Relaxed crystal structures

InAlSn (P63/mmc), relaxed in r2SCAN:
{"group": "P6_3/mmc", "cell": {"a": 5.343, "c": 5.844}, "sites": [["In", "2b", 0, 0, 0.25], ["Al", "2c", "1/3", "2/3", 0.25], ["Sn", "2d", "1/3", "2/3", 0.75]]}

InAlSn (Imm2), relaxed in r2SCAN:
{"group": "Imm2", "cell": {"a": 3.108, "b": 3.889, "c": 11.827}, "sites": [["In", "2a", 0, 0, 0], ["Al", "2a", 0, 0, 0.3452], ["Sn", "2a", 0, 0, 0.7016]]}

In2Sn (I4/mmm), no spin, relaxed in r2SCAN:
{"group": "I4/mmm", "cell": {"a": 3.503, "c": 13.053}, "sites": [["Sn", "2a", 0, 0, 0], ["In", "4e", 0, 0, 0.334]]}

InAlSn (P-3m1), relaxed in r2SCAN:
{"group": "P-3m1", "cell": {"a": 5.601, "c": 62.253}, "sites": [["Al", "2d", "1/3", "2/3", 0.0185], ["Al", "6i", 0.8332, 0.1668, 0.0188], ["Al", "2c", 0, 0, 0.0564], ["Al", "6i", 0.4988, 0.5012, 0.0559], ["Al", "2d", "2/3", "1/3", 0.0927], ["Al", "6i", 0.1664, 0.8336, 0.094], ["Sn", "2c", 0, 0, 0.1356], ["In", "2d", "1/3", "2/3", 0.1365], ["In", "2d", "2/3", "1/3", 0.1387], ["In", "2c", 0, 0, 0.1858], ["Sn", "2d", "1/3", "2/3", 0.1849], ["Sn", "2d", "2/3", "1/3", 0.1861], ["Sn", "2c", 0, 0, 0.2344], ["In", "2d", "1/3", "2/3", 0.2337], ["In", "2d", "2/3", "1/3", 0.2343], ["In", "2c", 0, 0, 0.2823], ["Sn", "2d", "1/3", "2/3", 0.2821], ["Sn", "2d", "2/3", "1/3", 0.2825], ["Sn", "2c", 0, 0, 0.3305], ["In", "2d", "1/3", "2/3", 0.3305], ["In", "2d", "2/3", "1/3", 0.3308], ["In", "2c", 0, 0, 0.3791], ["Sn", "2d", "1/3", "2/3", 0.3787], ["Sn", "2d", "2/3", "1/3", 0.3788], ["Sn", "2c", 0, 0, 0.4272], ["In", "2d", "1/3", "2/3", 0.427], ["In", "2d", "2/3", "1/3", 0.4271], ["In", "2c", 0, 0, 0.4756], ["Sn", "2d", "1/3", "2/3", 0.476], ["Sn", "2d", "2/3", "1/3", 0.476]]}

InAlSn (Pm), relaxed in r2SCAN:
{"group": "Pm", "cell": {"a": 4.729, "b": 4.641, "c": 92.952, "beta": 89.69}, "sites": [["Al", "1a", 0, 0, 0], ["Al", "1b", 0.3425, 0.5, -0.0006], ["Al", "1a", 0.4993, 0, 0.015], ["Al", "1b", 0.8356, 0.5, 0.015], ["Al", "1a", -0.0009, 0, 0.0308], ["Al", "1b", 0.3353, 0.5, 0.0306], ["Al", "1a", 0.4975, 0, 0.046], ["Al", "1b", 0.8341, 0.5, 0.046], ["Al", "1a", -0.0038, 0, 0.0616], ["Al", "1b", 0.3334, 0.5, 0.0616], ["Al", "1a", 0.4944, 0, 0.077], ["Al", "1b", 0.8316, 0.5, 0.077], ["Al", "1a", -0.0062, 0, 0.0925], ["Al", "1b", 0.3307, 0.5, 0.0925], ["Al", "1a", 0.4931, 0, 0.1079], ["Al", "1b", 0.8304, 0.5, 0.1079], ["Al", "1a", -0.0077, 0, 0.1234], ["Al", "1b", 0.3295, 0.5, 0.1234], ["Al", "1a", 0.4927, 0, 0.1388], ["Al", "1b", 0.8285, 0.5, 0.139], ["Al", "1a", -0.0069, 0, 0.1541], ["Al", "1b", 0.3282, 0.5, 0.1544], ["Al", "1a", 0.491, 0, 0.1693], ["Al", "1b", 0.8294, 0.5, 0.1704], ["Al", "1a", -0.0171, 0, 0.1843], ["Al", "1b", 0.3245, 0.5, 0.1864], ["Sn", "1a", 0.4694, 0, 0.2041], ["Sn", "1a", -0.0311, 0, 0.2231], ["Sn", "1b", -0.0425, 0.5, 0.241], ["Sn", "1b", 0.4558, 0.5, 0.2583], ["Sn", "1a", 0.4561, 0, 0.2761], ["Sn", "1a", -0.0457, 0, 0.2934], ["Sn", "1b", -0.0481, 0.5, 0.3111], ["Sn", "1b", 0.45, 0.5, 0.3285], ["Sn", "1a", 0.4481, 0, 0.3462], ["Sn", "1a", -0.0537, 0, 0.3635], ["Sn", "1b", -0.0557, 0.5, 0.3812], ["Sn", "1b", 0.4425, 0.5, 0.3985], ["Sn", "1a", 0.4405, 0, 0.4162], ["Sn", "1a", -0.0613, 0, 0.4335], ["Sn", "1b", -0.0633, 0.5, 0.4513], ["Sn", "1b", 0.4349, 0.5, 0.4686], ["Sn", "1a", 0.4329, 0, 0.4863], ["Sn", "1a", -0.0689, 0, 0.5036], ["Sn", "1b", -0.0709, 0.5, 0.5213], ["Sn", "1b", 0.4273, 0.5, 0.5386], ["Sn", "1a", 0.4254, 0, 0.5564], ["Sn", "1a", -0.0765, 0, 0.5737], ["Sn", "1b", -0.0784, 0.5, 0.5914], ["Sn", "1b", 0.4197, 0.5, 0.6087], ["Sn", "1a", 0.418, 0, 0.6267], ["Sn", "1a", -0.084, 0, 0.645], ["In", "1b", -0.0854, 0.5, 0.6657], ["In", "1a", 0.4138, 0, 0.669], ["In", "1a", -0.0875, 0, 0.694], ["In", "1b", 0.4129, 0.5, 0.692], ["In", "1b", 0.9108, 0.5, 0.719], ["In", "1a", 0.411, 0, 0.7186], ["In", "1a", 0.9078, 0, 0.7449], ["In", "1b", 0.4079, 0.5, 0.7443], ["In", "1b", 0.9063, 0.5, 0.7706], ["In", "1a", 0.4061, 0, 0.7702], ["In", "1a", 0.9037, 0, 0.7964], ["In", "1b", 0.4044, 0.5, 0.7962], ["In", "1b", 0.9006, 0.5, 0.8221], ["In", "1a", 0.4002, 0, 0.8218], ["In", "1a", 0.8994, 0, 0.8478], ["In", "1b", 0.3995, 0.5, 0.8477], ["In", "1b", 0.8986, 0.5, 0.8737], ["In", "1a", 0.3991, 0, 0.8735], ["In", "1a", 0.8957, 0, 0.8994], ["In", "1b", 0.395, 0.5, 0.8992], ["In", "1b", 0.8927, 0.5, 0.9254], ["In", "1a", 0.3943, 0, 0.9249], ["In", "1a", 0.8956, 0, 0.9512], ["In", "1b", 0.3905, 0.5, 0.9505], ["In", "1b", 0.848, 0.5, 0.9791], ["In", "1a", 0.3888, 0, 0.9757]]}

InAlSn (P3), relaxed in r2SCAN:
{"group": "P3", "cell": {"a": 4.759, "c": 98.379}, "sites": [["Al", "3d", 0.6671, -0.0035, 0], ["Al", "1a", 0, 0, 0.0242], ["Al", "1b", "1/3", "2/3", 0.0242], ["Al", "1c", "2/3", "1/3", 0.0239], ["Al", "3d", 0.3337, 0.0008, 0.0481], ["Al", "3d", 0.6664, -0.0004, 0.0721], ["Al", "1a", 0, 0, 0.096], ["Al", "1b", "1/3", "2/3", 0.0962], ["Al", "1c", "2/3", "1/3", 0.0961], ["Al", "3d", 0.3341, 0, 0.1201], ["Al", "3d", 0.6689, 0.0002, 0.144], ["Al", "1a", 0, 0, 0.1695], ["Al", "1b", "1/3", "2/3", 0.1675], ["Al", "1c", "2/3", "1/3", 0.1677], ["Sn", "1a", 0, 0, 0.1977], ["Sn", "1b", "1/3", "2/3", 0.2069], ["Sn", "1b", "1/3", "2/3", 0.236], ["Sn", "1c", "2/3", "1/3", 0.245], ["Sn", "1c", "2/3", "1/3", 0.274], ["Sn", "1a", 0, 0, 0.283], ["Sn", "1a", 0, 0, 0.312], ["Sn", "1b", "1/3", "2/3", 0.321], ["Sn", "1b", "1/3", "2/3", 0.35], ["Sn", "1c", "2/3", "1/3", 0.359], ["Sn", "1c", "2/3", "1/3", 0.388], ["Sn", "1a", 0, 0, 0.397], ["Sn", "1a", 0, 0, 0.426], ["Sn", "1b", "1/3", "2/3", 0.435], ["Sn", "1b", "1/3", "2/3", 0.464], ["Sn", "1c", "2/3", "1/3", 0.473], ["Sn", "1c", "2/3", "1/3", 0.502], ["Sn", "1a", 0, 0, 0.511], ["Sn", "1a", 0, 0, 0.54], ["Sn", "1b", "1/3", "2/3", 0.549], ["Sn", "1b", "1/3", "2/3", 0.578], ["Sn", "1c", "2/3", "1/3", 0.587], ["Sn", "1c", "2/3", "1/3", 0.6162], ["Sn", "1a", 0, 0, 0.6268], ["In", "1b", "1/3", "2/3", 0.6461], ["In", "1a", 0, 0, 0.6593], ["In", "1c", "2/3", "1/3", 0.6729], ["In", "1b", "1/3", "2/3", 0.6884], ["In", "1a", 0, 0, 0.7028], ["In", "1c", "2/3", "1/3", 0.7171], ["In", "1b", "1/3", "2/3", 0.7313], ["In", "1a", 0, 0, 0.7457], ["In", "1c", "2/3", "1/3", 0.7607], ["In", "1b", "1/3", "2/3", 0.7746], ["In", "1a", 0, 0, 0.7891], ["In", "1c", "2/3", "1/3", 0.8039], ["In", "1b", "1/3", "2/3", 0.818], ["In", "1a", 0, 0, 0.8327], ["In", "1c", "2/3", "1/3", 0.8471], ["In", "1b", "1/3", "2/3", 0.8614], ["In", "1a", 0, 0, 0.8759], ["In", "1c", "2/3", "1/3", 0.8903], ["In", "1b", "1/3", "2/3", 0.9049], ["In", "1a", 0, 0, 0.9192], ["In", "1c", "2/3", "1/3", 0.9331], ["In", "1b", "1/3", "2/3", 0.9483], ["In", "1a", 0, 0, 0.9631], ["In", "1c", "2/3", "1/3", 0.9748]]}

InAlSn (P2), relaxed in r2SCAN:
{"group": "P2", "cell": {"a": 4.699, "b": 64.943, "c": 6.756, "beta": 89.74}, "sites": [["Al", "1c", 0.5, 0, 0], ["Al", "2e", 0.8386, -0.0007, 0.3371], ["Al", "1a", 0, 0.0219, 0], ["Al", "2e", 0.3378, 0.0218, 0.3329], ["Al", "1c", 0.5, 0.0448, 0], ["Al", "2e", 0.8346, 0.0446, 0.3336], ["Al", "1a", 0, 0.0671, 0], ["Al", "2e", 0.3336, 0.067, 0.3342], ["Al", "1c", 0.5, 0.0893, 0], ["Al", "2e", 0.8338, 0.0897, 0.3325], ["Al", "1a", 0, 0.1121, 0], ["Al", "2e", 0.3333, 0.1118, 0.333], ["Al", "1c", 0.5, 0.1345, 0], ["Al", "2e", 0.8325, 0.1349, 0.3324], ["Al", "1a", 0, 0.1578, 0], ["Al", "2e", 0.3243, 0.1574, 0.3372], ["Al", "1c", 0.5, 0.1774, 0], ["Sn", "2e", 0.7521, 0.1922, 0.3487], ["Sn", "2e", 0.2506, 0.2309, 0.8761], ["Sn", "2e", 0.7507, 0.2663, 0.3778], ["Sn", "2e", 0.2505, 0.3015, 0.8773], ["Sn", "2e", 0.7505, 0.3367, 0.377], ["Sn", "2e", 0.2505, 0.372, 0.8769], ["Sn", "2e", 0.7505, 0.4073, 0.3768], ["Sn", "2e", 0.2505, 0.4426, 0.8768], ["Sn", "2e", 0.7505, 0.4779, 0.3768], ["Sn", "2e", 0.2505, 0.5132, 0.8769], ["Sn", "2e", 0.7506, 0.5485, 0.3775], ["Sn", "2e", 0.2498, 0.5835, 0.8791], ["Sn", "2e", 0.748, 0.6187, 0.3747], ["In", "2e", 0.4844, 0.6574, 0.7726], ["In", "1a", 0, 0.6806, 0], ["In", "1b", 0, 0.6764, 0.5], ["In", "2e", 0.507, 0.7063, 0.2565], ["In", "1a", 0, 0.7304, 0], ["In", "1b", 0, 0.7294, 0.5], ["In", "2e", 0.4981, 0.7567, 0.2502], ["In", "1a", 0, 0.7821, 0], ["In", "1b", 0, 0.7817, 0.5], ["In", "2e", 0.4989, 0.808, 0.2521], ["In", "1a", 0, 0.8329, 0], ["In", "1b", 0, 0.8336, 0.5], ["In", "2e", 0.5004, 0.8597, 0.251], ["In", "1a", 0, 0.884, 0], ["In", "1b", 0, 0.8855, 0.5], ["In", "2e", 0.5045, 0.911, 0.2516], ["In", "1a", 0, 0.9336, 0], ["In", "1b", 0, 0.9368, 0.5], ["In", "2e", 0.4732, 0.9628, 0.2683], ["Al", "1a", 0, 0.9775, 0]]}

InAlSn (P3), relaxed in r2SCAN:
{"group": "P3", "cell": {"a": 4.762, "c": 98.046}, "sites": [["Al", "3d", 0.667, -0.0052, 0], ["Al", "3d", 0.334, 0.0008, 0.0242], ["Al", "1a", 0, 0, 0.0483], ["Al", "1b", "1/3", "2/3", 0.0482], ["Al", "1c", "2/3", "1/3", 0.0482], ["Al", "3d", 0.6664, -0.0002, 0.0722], ["Al", "3d", 0.3335, 0.0001, 0.0963], ["Al", "1a", 0, 0, 0.1204], ["Al", "1b", "1/3", "2/3", 0.1203], ["Al", "1c", "2/3", "1/3", 0.1203], ["Al", "3d", 0.6679, 0.0004, 0.1444], ["Al", "3d", 0.3374, -0.0002, 0.1685], ["Sn", "1a", 0, 0, 0.1947], ["Sn", "1b", "1/3", "2/3", 0.2051], ["Sn", "1b", "1/3", "2/3", 0.2345], ["Sn", "1c", "2/3", "1/3", 0.2434], ["Sn", "1c", "2/3", "1/3", 0.2726], ["Sn", "1a", 0, 0, 0.2816], ["Sn", "1a", 0, 0, 0.3107], ["Sn", "1b", "1/3", "2/3", 0.3197], ["Sn", "1b", "1/3", "2/3", 0.3488], ["Sn", "1c", "2/3", "1/3", 0.3578], ["Sn", "1c", "2/3", "1/3", 0.3869], ["Sn", "1a", 0, 0, 0.3959], ["Sn", "1a", 0, 0, 0.425], ["Sn", "1b", "1/3", "2/3", 0.434], ["Sn", "1b", "1/3", "2/3", 0.4631], ["Sn", "1c", "2/3", "1/3", 0.4721], ["Sn", "1c", "2/3", "1/3", 0.5012], ["Sn", "1a", 0, 0, 0.5102], ["Sn", "1a", 0, 0, 0.5393], ["Sn", "1b", "1/3", "2/3", 0.5483], ["Sn", "1b", "1/3", "2/3", 0.5774], ["Sn", "1c", "2/3", "1/3", 0.5864], ["Sn", "1c", "2/3", "1/3", 0.6157], ["Sn", "1a", 0, 0, 0.6263], ["In", "1b", "1/3", "2/3", 0.6456], ["In", "1a", 0, 0, 0.6589], ["In", "1c", "2/3", "1/3", 0.6725], ["In", "1b", "1/3", "2/3", 0.688], ["In", "1a", 0, 0, 0.7025], ["In", "1c", "2/3", "1/3", 0.7168], ["In", "1b", "1/3", "2/3", 0.7311], ["In", "1a", 0, 0, 0.7455], ["In", "1c", "2/3", "1/3", 0.7605], ["In", "1b", "1/3", "2/3", 0.7745], ["In", "1a", 0, 0, 0.789], ["In", "1c", "2/3", "1/3", 0.8038], ["In", "1b", "1/3", "2/3", 0.8179], ["In", "1a", 0, 0, 0.8327], ["In", "1c", "2/3", "1/3", 0.8471], ["In", "1b", "1/3", "2/3", 0.8615], ["In", "1a", 0, 0, 0.876], ["In", "1c", "2/3", "1/3", 0.8904], ["In", "1b", "1/3", "2/3", 0.9051], ["In", "1a", 0, 0, 0.9194], ["In", "1c", "2/3", "1/3", 0.9333], ["In", "1b", "1/3", "2/3", 0.9485], ["In", "1a", 0, 0, 0.9638], ["In", "1c", "2/3", "1/3", 0.9748]]}

InAlSn (P4/nmm), relaxed in r2SCAN:
{"group": "P4/nmm", "origin": 2, "cell": {"a": 4.04, "c": 9.421}, "sites": [["Al", "2a", 0.75, 0.25, 0], ["Sn", "2c", 0.25, 0.25, 0.2119], ["In", "2c", 0.25, 0.25, 0.5835]]}

InAlSn (Pmma), relaxed in r2SCAN:
{"group": "Pmma", "cell": {"a": 5.58, "b": 3, "c": 67.136}, "sites": [["In", "2e", 0.25, 0, 0.036], ["In", "2e", 0.25, 0, 0.1802], ["In", "2e", 0.25, 0, 0.2282], ["In", "2e", 0.25, 0, 0.3736], ["In", "2e", 0.25, 0, 0.6535], ["In", "2e", 0.25, 0, 0.7004], ["In", "2e", 0.25, 0, 0.7959], ["In", "2e", 0.25, 0, 0.8918], ["Al", "2f", 0.25, 0.5, 0.442], ["Al", "2f", 0.25, 0.5, 0.4999], ["Al", "2f", 0.25, 0.5, 0.558], ["Al", "2f", 0.25, 0.5, 0.6154], ["Al", "4i", 0.0008, 0, 0.529], ["Al", "4i", 0.0019, 0, 0.413], ["Sn", "2e", 0.25, 0, 0.0841], ["Sn", "2e", 0.25, 0, 0.1322], ["Sn", "2e", 0.25, 0, 0.2763], ["Sn", "2e", 0.25, 0, 0.3251], ["Sn", "2e", 0.25, 0, 0.7478], ["Sn", "2e", 0.25, 0, 0.8441], ["Sn", "2e", 0.25, 0, 0.9399], ["Sn", "2e", 0.25, 0, 0.988]]}
